Relaxed structures: F-43m SiGe(110) on F-43m CdSe(110)

4 cells of SiGe(110) on 3 of CdSe(110), with [1-10] along [1-1-2]; the film is strained by −4.3% and −4.3% in the plane and +3.1% along its normal. The learned potential PET-MAD placed the film on the substrate, for up to three pairs of terminations. DFT then relaxed up to 6 Å on each side of the interface, with the rest of the substrate held and the rest of the film rigid, and the same atoms of each slab alone.

The strained slab of F-43m SiGe(110) alone (Ge48H8Si48), relaxed in r2SCAN+rVV10:
104
Lattice="4.3211 6.1109 0 -8.6421 6.1109 0 0 0 38.4" pbc="T T F"
Ge -0.39 4.657 7.328
Ge -6.537 5.13 7.327
Ge 1.771 7.713 7.328
Ge -4.376 8.185 7.326
Si -2.458 3.786 8.19
Si -0.298 6.841 8.19
Si -6.405 7.371 8.189
Si -4.244 10.426 8.189
Si -1.574 1.471 9.636
Si 0.587 4.526 9.636
Si -3.928 7.308 9.635
Si -1.767 10.364 9.635
Ge 0.683 2.156 9.746
Ge -3.822 4.952 9.746
Ge 2.844 5.211 9.745
Ge -1.662 8.008 9.746
Ge -2.642 2.039 11.722
Ge -6.979 5.068 11.721
Ge -0.481 5.094 11.722
Ge -4.819 8.124 11.721
Si -2.715 4.365 11.777
Si -7.036 7.417 11.777
Si -0.554 7.42 11.777
Si -4.876 10.473 11.777
Si -1.639 1.311 13.769
Ge 0.573 2.037 13.769
Si -5.96 4.366 13.769
Si 0.521 4.366 13.769
Ge -3.748 5.092 13.769
Ge 2.734 5.092 13.769
Si -3.8 7.422 13.769
Ge -1.588 8.148 13.769
Ge -2.668 2.037 15.786
Si -2.72 4.366 15.786
Ge -6.989 5.092 15.786
Ge -0.507 5.092 15.786
Si -7.041 7.422 15.786
Si -0.559 7.422 15.786
Ge -4.828 8.148 15.786
Si -4.88 10.477 15.786
Si -1.639 1.311 17.802
Ge 0.573 2.037 17.802
Si -5.96 4.366 17.802
Si 0.521 4.366 17.802
Ge -3.748 5.092 17.802
Ge 2.734 5.092 17.802
Si -3.8 7.422 17.802
Ge -1.588 8.148 17.802
Ge -2.668 2.037 19.818
Si -2.72 4.366 19.818
Ge -6.989 5.092 19.818
Ge -0.507 5.092 19.818
Si -7.041 7.422 19.818
Si -0.559 7.422 19.818
Ge -4.828 8.148 19.818
Si -4.88 10.477 19.818
Si -1.639 1.311 21.834
Ge 0.573 2.037 21.834
Si -5.96 4.366 21.834
Si 0.521 4.366 21.834
Ge -3.748 5.092 21.834
Ge 2.734 5.092 21.834
Si -3.8 7.422 21.834
Ge -1.588 8.148 21.834
Ge -2.668 2.037 23.851
Si -2.72 4.366 23.851
Ge -6.989 5.092 23.851
Ge -0.507 5.092 23.851
Si -7.041 7.422 23.851
Si -0.559 7.422 23.851
Ge -4.828 8.148 23.851
Si -4.88 10.477 23.851
Si -1.639 1.312 25.863
Ge 0.574 2.038 25.862
Si -5.96 4.367 25.863
Si 0.522 4.367 25.863
Ge -3.747 5.094 25.862
Ge 2.734 5.094 25.862
Si -3.799 7.423 25.863
Ge -1.587 8.149 25.862
Ge -2.664 2.036 27.873
Si -2.725 4.372 27.878
Ge -6.985 5.092 27.873
Ge -0.503 5.092 27.873
Si -7.047 7.427 27.878
Si -0.565 7.427 27.878
Ge -4.824 8.147 27.873
Si -4.886 10.483 27.878
Si -1.645 1.316 29.889
Ge 0.563 2.045 29.882
Si -5.966 4.371 29.889
Si 0.516 4.371 29.889
Ge -3.758 5.101 29.882
Ge 2.724 5.101 29.882
Si -3.805 7.427 29.889
Ge -1.597 8.156 29.882
H -2.422 1.87 31.035
H -6.744 4.925 31.035
H -0.262 4.925 31.035
H -4.583 7.981 31.035
H -2.97 4.544 31.074
H -7.291 7.599 31.074
H -0.809 7.599 31.074
H -5.13 10.655 31.074
